Relaxed structures from a DFT study of these cases:
- H2 adsorbed on amorphous Ta2O5 with 4.7 OH per nm², carrying the product of O-H* + Ru(EtCp)2 → O-Ru(EtCp)* + EtCpH
- the reaction Ru(EtCp)* + H2 → RuH(EtCp)* + H* (with that H on an atom that held the fragment) on amorphous Ta2O5 with 4.7 OH per nm², carrying the product of O-H* + Ru(EtCp)2 → O-Ru(EtCp)* + EtCpH
- the reaction Ru(EtCp)* + H2 → RuH* + EtCpH on amorphous Ta2O5 with 4.7 OH per nm², carrying the product of O-H* + Ru(EtCp)2 → O-Ru(EtCp)* + EtCpH

They can include metastable forms and reference structures, such as a clean host or a free molecule. Learned potentials proposed many of the starting structures, and made any amorphous part.

A slab (C7H20O66RuTa24), relaxed in r2SCAN+rVV10 with the first 49 atoms held:
118
Lattice="11.1278 0 0 -0.443 11.4116 0 0 0 30" pbc="T T F"
H 3.724 9.519 6
H 2.882 7.387 6.176
O 2.842 9.295 6.318
O 2.924 6.495 6.567
H 0.595 9.244 6.573
H 1.854 0.684 7.546
O 0.745 9.534 7.479
H 6.773 5.905 7.679
O 9.882 7.999 7.74
O 7.698 6.181 7.752
O 4.599 10.292 7.785
O 2.536 0.328 8.125
O 4.84 5.154 8.054
Ta 2.679 9.712 8.248
Ta 3.183 6.081 8.387
O 7.596 0.341 8.471
O 9.711 10.951 8.577
H 5.228 4.592 8.747
O 1.61 5.16 8.701
O 10.525 2.332 8.774
O 10.202 5.142 8.752
Ta 9.133 6.652 8.841
O 3.209 7.957 8.753
Ta 5.841 0.005 9.033
O 1.934 2.64 8.963
Ta 10.502 9.309 9.037
O 4.866 1.625 9.154
Ta 9.224 1.087 9.33
Ta 0.372 3.85 9.551
O 7.918 2.576 9.663
O 1.227 9.526 9.707
Ta 3.028 1.444 9.814
O 8.508 8.423 9.819
O 3.427 10.754 9.916
O -0.254 7.551 10.128
O 3.652 5.792 10.381
O 8.093 5.994 10.474
O 5.946 4.169 10.618
O 5.814 10.594 10.649
Ta 7.89 4.029 10.814
O 9.86 3.814 10.904
O 9.649 0.663 11.041
O 5.704 8.032 10.97
O 10.435 9.963 11.014
O 1.763 1.004 11.234
O 3.557 2.826 11.165
O 1.224 3.877 11.188
Ta 7.494 7.897 11.373
O 2.809 8.551 11.393
Ta 0.809 8.428 11.547
Ta 4.331 4.614 11.552
Ta 4.38 9.514 11.608
Ta -0.198 11.406 12.219
O 1.211 6.752 12.389
O 7.683 9.43 12.424
O 3.783 11.213 12.511
O -0.031 2.036 12.567
O 8.02 3.513 12.584
Ta 1.964 2.712 12.718
O 10.205 8.108 12.746
O 0.981 9.977 12.736
O 2.924 4.596 12.943
O 5.377 5.514 12.891
Ta 10.057 3.607 12.964
O 9.948 5.451 13.018
O 7.689 6.834 13.007
O 4.834 9.006 13.341
O 3.588 2.303 13.695
O 9.681 11.181 13.684
O 1.661 0.878 13.76
O 0.8 3.93 13.839
Ta 1.754 5.842 14.002
O 7.106 0.073 14.114
Ta 3.527 0.395 14.091
Ta 9.652 7.028 14.111
Ta 8.101 10.311 14.077
O 3.068 7.165 14.186
Ta 6.488 5.959 14.333
O 9.409 3.192 14.74
O 0.171 6.657 14.913
O 8.533 8.524 14.885
O 2.881 10.069 14.996
Ta 3.984 8.54 15.129
O 6.312 4.268 15.245
O 8.328 5.714 15.187
O 5.634 7.227 15.285
O 4.881 0.762 15.461
O 2.374 5.277 15.8
Ta 8.032 3.76 15.874
H 0.096 0.326 16.042
Ta 6.609 0.314 16.076
O 5.4 9.692 16.103
O 7.886 10.6 16.064
H 1.993 4.518 16.248
O 7.446 2.015 16.305
H 6.086 9.111 16.458
H 1.239 11.236 16.627
H 2.973 6.883 16.744
O 3.284 7.809 16.747
H 0.806 8.897 16.827
Ru 9.096 9.071 16.795
C 0.797 0.415 16.873
H 1.098 1.462 16.945
H 10.609 6.648 17.366
C -0.057 8.826 17.474
O 8.619 4.284 17.596
H 8.798 5.198 17.833
C 10.355 7.624 17.755
O 6.33 0.152 17.964
C 10.439 9.923 18.18
C -0.269 11.358 18.184
H 10.43 0.56 18.427
H 5.386 10.884 18.419
C 9.245 7.977 18.588
H 8.472 7.311 18.949
C 9.318 9.381 18.877
H 0.89 0.087 19.004
H 8.608 9.949 19.46

A slab (H12O66RuTa24), relaxed in r2SCAN+rVV10 with the first 49 atoms held:
103
Lattice="11.1278 0 0 -0.443 11.4116 0 0 0 30" pbc="T T F"
H 3.724 9.519 6
H 2.882 7.387 6.176
O 2.842 9.295 6.318
O 2.924 6.495 6.567
H 0.595 9.244 6.573
H 1.854 0.684 7.546
O 0.745 9.534 7.479
H 6.773 5.905 7.679
O 9.882 7.999 7.74
O 7.698 6.181 7.752
O 4.599 10.292 7.785
O 2.536 0.328 8.125
O 4.84 5.154 8.054
Ta 2.679 9.712 8.248
Ta 3.183 6.081 8.387
O 7.596 0.341 8.471
O 9.711 10.951 8.577
H 5.228 4.592 8.747
O 1.61 5.16 8.701
O 10.525 2.332 8.774
O 10.202 5.142 8.752
Ta 9.133 6.652 8.841
O 3.209 7.957 8.753
Ta 5.841 0.005 9.033
O 1.934 2.64 8.963
Ta 10.502 9.309 9.037
O 4.866 1.625 9.154
Ta 9.224 1.087 9.33
Ta 0.372 3.85 9.551
O 7.918 2.576 9.663
O 1.227 9.526 9.707
Ta 3.028 1.444 9.814
O 8.508 8.423 9.819
O 3.427 10.754 9.916
O -0.254 7.551 10.128
O 3.652 5.792 10.381
O 8.093 5.994 10.474
O 5.946 4.169 10.618
O 5.814 10.594 10.649
Ta 7.89 4.029 10.814
O 9.86 3.814 10.904
O 9.649 0.663 11.041
O 5.704 8.032 10.97
O 10.435 9.963 11.014
O 1.763 1.004 11.234
O 3.557 2.826 11.165
O 1.224 3.877 11.188
Ta 7.494 7.897 11.373
O 2.809 8.551 11.393
Ta 0.808 8.43 11.543
Ta 4.327 4.613 11.554
Ta 4.382 9.51 11.608
Ta -0.188 11.403 12.216
O 1.196 6.766 12.405
O 7.679 9.441 12.4
O 3.8 11.216 12.518
O -0.025 2.03 12.582
O 8.024 3.519 12.587
Ta 1.97 2.722 12.728
O 10.17 8.111 12.713
O 0.981 9.972 12.74
O 2.914 4.62 12.948
O 5.376 5.497 12.896
Ta 10.059 3.6 12.967
O 9.97 5.448 13.018
O 7.676 6.823 12.998
O 4.83 8.99 13.337
O 3.607 2.325 13.691
O 9.72 11.142 13.702
O 1.692 0.881 13.77
O 0.801 3.934 13.844
Ta 1.742 5.863 14.021
O 7.111 0.053 14.122
Ta 3.565 0.418 14.099
Ta 9.632 7.027 14.08
Ta 8.11 10.294 14.068
O 3.055 7.177 14.211
Ta 6.484 5.942 14.338
O 9.415 3.186 14.739
O 0.143 6.732 14.932
O 8.437 8.475 14.858
O 2.924 10.096 15.011
Ta 4.003 8.549 15.143
O 8.332 5.702 15.175
O 6.316 4.26 15.261
O 5.616 7.197 15.289
O 4.921 0.781 15.475
O 2.318 5.298 15.824
Ta 8.045 3.764 15.883
O 5.497 9.665 16.05
Ta 6.644 0.31 16.078
O 8.013 10.684 16.059
Ru 9.563 9.423 16.237
O 7.456 2.018 16.307
H 1.887 4.585 16.302
H 6.197 9.073 16.358
H 2.976 6.921 16.781
O 3.306 7.839 16.764
H 8.807 8.527 17.246
O 8.638 4.277 17.599
O 6.35 0.109 17.948
H 8.798 5.177 17.894
H 5.501 10.809 18.445

A slab (H12O66RuTa24), relaxed in r2SCAN+rVV10 with the first 49 atoms held:
103
Lattice="11.1278 0 0 -0.443 11.4116 0 0 0 30" pbc="T T F"
H 3.724 9.519 6
H 2.882 7.387 6.176
O 2.842 9.295 6.318
O 2.924 6.495 6.567
H 0.595 9.244 6.573
H 1.854 0.684 7.546
O 0.745 9.534 7.479
H 6.773 5.905 7.679
O 9.882 7.999 7.74
O 7.698 6.181 7.752
O 4.599 10.292 7.785
O 2.536 0.328 8.125
O 4.84 5.154 8.054
Ta 2.679 9.712 8.248
Ta 3.183 6.081 8.387
O 7.596 0.341 8.471
O 9.711 10.951 8.577
H 5.228 4.592 8.747
O 1.61 5.16 8.701
O 10.525 2.332 8.774
O 10.202 5.142 8.752
Ta 9.133 6.652 8.841
O 3.209 7.957 8.753
Ta 5.841 0.005 9.033
O 1.934 2.64 8.963
Ta 10.502 9.309 9.037
O 4.866 1.625 9.154
Ta 9.224 1.087 9.33
Ta 0.372 3.85 9.551
O 7.918 2.576 9.663
O 1.227 9.526 9.707
Ta 3.028 1.444 9.814
O 8.508 8.423 9.819
O 3.427 10.754 9.916
O -0.254 7.551 10.128
O 3.652 5.792 10.381
O 8.093 5.994 10.474
O 5.946 4.169 10.618
O 5.814 10.594 10.649
Ta 7.89 4.029 10.814
O 9.86 3.814 10.904
O 9.649 0.663 11.041
O 5.704 8.032 10.97
O 10.435 9.963 11.014
O 1.763 1.004 11.234
O 3.557 2.826 11.165
O 1.224 3.877 11.188
Ta 7.494 7.897 11.373
O 2.809 8.551 11.393
Ta 4.328 4.61 11.55
Ta 0.808 8.428 11.545
Ta 4.376 9.517 11.609
Ta -0.195 11.406 12.213
O 1.2 6.765 12.403
O 7.669 9.41 12.471
O 3.775 11.218 12.505
O -0.037 2.033 12.562
O 8.014 3.511 12.586
Ta 1.955 2.722 12.724
O 10.16 8.1 12.704
O 0.975 9.971 12.741
O 2.919 4.61 12.947
O 5.381 5.493 12.89
Ta 10.045 3.587 12.974
O 9.959 5.433 12.988
O 7.686 6.835 13.011
O 4.825 9.013 13.338
O 3.577 2.309 13.691
O 9.692 11.171 13.686
O 1.65 0.878 13.761
O 0.792 3.93 13.838
Ta 1.765 5.855 14.015
O 7.177 0.098 14.149
Ta 3.512 0.394 14.085
Ta 9.656 6.999 14.072
Ta 8.133 10.293 14.103
O 3.063 7.178 14.205
Ta 6.487 5.949 14.33
O 9.403 3.195 14.754
O 0.148 6.669 14.915
O 8.689 8.547 14.981
O 2.895 10.084 15.003
Ta 4.002 8.558 15.15
O 8.33 5.721 15.182
O 6.314 4.272 15.274
O 5.632 7.228 15.252
O 4.873 0.783 15.447
O 2.343 5.283 15.814
Ta 8.031 3.769 15.898
Ta 6.582 0.332 16.079
O 5.439 9.702 16.069
O 7.899 10.607 16.102
O 7.434 2.023 16.311
H 1.897 4.583 16.297
H 6.148 9.147 16.47
H 2.992 6.899 16.771
O 3.333 7.813 16.762
Ru 8.554 8.953 16.943
H 7.28 8.134 17.347
O 8.62 4.277 17.616
O 6.329 0.138 17.962
H 8.564 5.149 18.014
H 5.457 10.831 18.429

A slab (H12O66RuTa24), relaxed in r2SCAN+rVV10 with the first 49 atoms held:
103
Lattice="11.1278 0 0 -0.443 11.4116 0 0 0 30" pbc="T T F"
H 3.724 9.519 6
H 2.882 7.387 6.176
O 2.842 9.295 6.318
O 2.924 6.495 6.567
H 0.595 9.244 6.573
H 1.854 0.684 7.546
O 0.745 9.534 7.479
H 6.773 5.905 7.679
O 9.882 7.999 7.74
O 7.698 6.181 7.752
O 4.599 10.292 7.785
O 2.536 0.328 8.125
O 4.84 5.154 8.054
Ta 2.679 9.712 8.248
Ta 3.183 6.081 8.387
O 7.596 0.341 8.471
O 9.711 10.951 8.577
H 5.228 4.592 8.747
O 1.61 5.16 8.701
O 10.525 2.332 8.774
O 10.202 5.142 8.752
Ta 9.133 6.652 8.841
O 3.209 7.957 8.753
Ta 5.841 0.005 9.033
O 1.934 2.64 8.963
Ta 10.502 9.309 9.037
O 4.866 1.625 9.154
Ta 9.224 1.087 9.33
Ta 0.372 3.85 9.551
O 7.918 2.576 9.663
O 1.227 9.526 9.707
Ta 3.028 1.444 9.814
O 8.508 8.423 9.819
O 3.427 10.754 9.916
O -0.254 7.551 10.128
O 3.652 5.792 10.381
O 8.093 5.994 10.474
O 5.946 4.169 10.618
O 5.814 10.594 10.649
Ta 7.89 4.029 10.814
O 9.86 3.814 10.904
O 9.649 0.663 11.041
O 5.704 8.032 10.97
O 10.435 9.963 11.014
O 1.763 1.004 11.234
O 3.557 2.826 11.165
O 1.224 3.877 11.188
Ta 7.494 7.897 11.373
O 2.809 8.551 11.393
Ta 4.327 4.609 11.55
Ta 0.808 8.428 11.544
Ta 4.376 9.517 11.609
Ta -0.197 11.406 12.215
O 1.202 6.764 12.402
O 7.672 9.404 12.479
O 3.772 11.218 12.503
O -0.039 2.032 12.562
O 8.013 3.509 12.586
Ta 1.954 2.721 12.723
O 10.164 8.099 12.7
O 0.973 9.972 12.741
O 2.919 4.608 12.947
O 5.379 5.494 12.892
Ta 10.044 3.586 12.975
O 9.96 5.431 12.984
O 7.687 6.831 13.008
O 4.824 9.013 13.339
O 3.574 2.306 13.69
O 9.685 11.167 13.686
O 1.645 0.877 13.762
O 0.792 3.929 13.838
Ta 1.764 5.853 14.014
O 7.166 0.076 14.149
Ta 3.508 0.391 14.083
Ta 9.657 6.999 14.066
Ta 8.133 10.283 14.116
O 3.066 7.174 14.205
Ta 6.486 5.951 14.33
O 9.404 3.195 14.756
O 0.149 6.668 14.911
O 8.697 8.536 14.984
O 2.89 10.081 15.001
Ta 4 8.556 15.148
O 8.331 5.718 15.177
O 6.311 4.278 15.279
O 5.639 7.235 15.252
O 4.869 0.781 15.443
O 2.343 5.283 15.814
Ta 8.032 3.775 15.897
Ta 6.579 0.336 16.079
O 5.427 9.705 16.081
O 7.895 10.621 16.113
O 7.429 2.026 16.301
H 1.892 4.587 16.298
H 6.123 9.148 16.495
H 2.992 6.893 16.765
O 3.333 7.808 16.761
Ru 8.557 8.955 16.98
H 7.292 8.139 17.419
O 8.624 4.274 17.616
O 6.315 0.153 17.962
H 8.536 5.131 18.04
H 5.434 10.853 18.43
